Relaxed point defects in TaTi2N3 (P63/mmc)

Each is one defect in a periodic cell, named by the atoms that it adds and removes. Nearby atoms may have rearranged, and its site needn't be the most stable one. Unless it was free, the lattice is the bulk crystal's, which may come from another functional.

One interstitial H atom (HN24Ta8Ti16), relaxed in r2SCAN with the lattice free:
49
Lattice="2.989 5.1771 0 2.989 -5.1771 0 0 0 -15.3797" pbc="T T T"
Ti 2.999 -3.426 -14.244
Ti 4.486 -0.85 -14.244
Ti 1.497 -0.841 -14.238
Ti 2.984 1.752 -14.244
N 3.004 -1.712 -12.909
N 1.497 0.899 -12.909
N 4.486 0.884 -12.903
N 2.978 3.465 -12.909
Ta 4.486 -2.567 -11.544
H 1.497 -0.841 -11.544
Ta 3.032 0.045 -11.544
Ta 5.939 0.045 -11.544
Ta 4.486 2.563 -11.544
N 3.004 -1.712 -10.18
N 1.497 0.899 -10.18
N 4.486 0.884 -10.186
N 2.978 3.465 -10.18
Ti 1.497 -0.841 -8.85
Ti 2.999 -3.426 -8.845
Ti 4.486 -0.85 -8.845
Ti 2.984 1.752 -8.845
N 2.993 -5.157 -7.683
N 1.497 -2.565 -7.683
N 4.486 -2.567 -7.678
N 2.989 0.02 -7.683
Ti 2.993 -1.705 -6.511
Ti 1.497 0.886 -6.511
Ti 4.486 0.884 -6.512
Ti 2.99 3.472 -6.511
N 2.99 -3.43 -5.206
N 1.497 -0.841 -5.206
N 4.486 -0.84 -5.206
N 2.992 1.747 -5.206
Ta 2.992 -5.156 -3.855
Ta 1.497 -2.566 -3.855
Ta 4.486 -2.567 -3.855
Ta 2.99 0.021 -3.855
N 2.99 -3.43 -2.503
N 1.497 -0.841 -2.503
N 4.486 -0.84 -2.503
N 2.992 1.747 -2.503
Ti 2.993 -1.705 -1.198
Ti 1.497 0.886 -1.198
Ti 4.486 0.884 -1.197
Ti 2.99 3.472 -1.198
N 2.993 -5.157 -0.026
N 1.497 -2.565 -0.026
N 4.486 -2.567 -0.031
N 2.989 0.02 -0.026
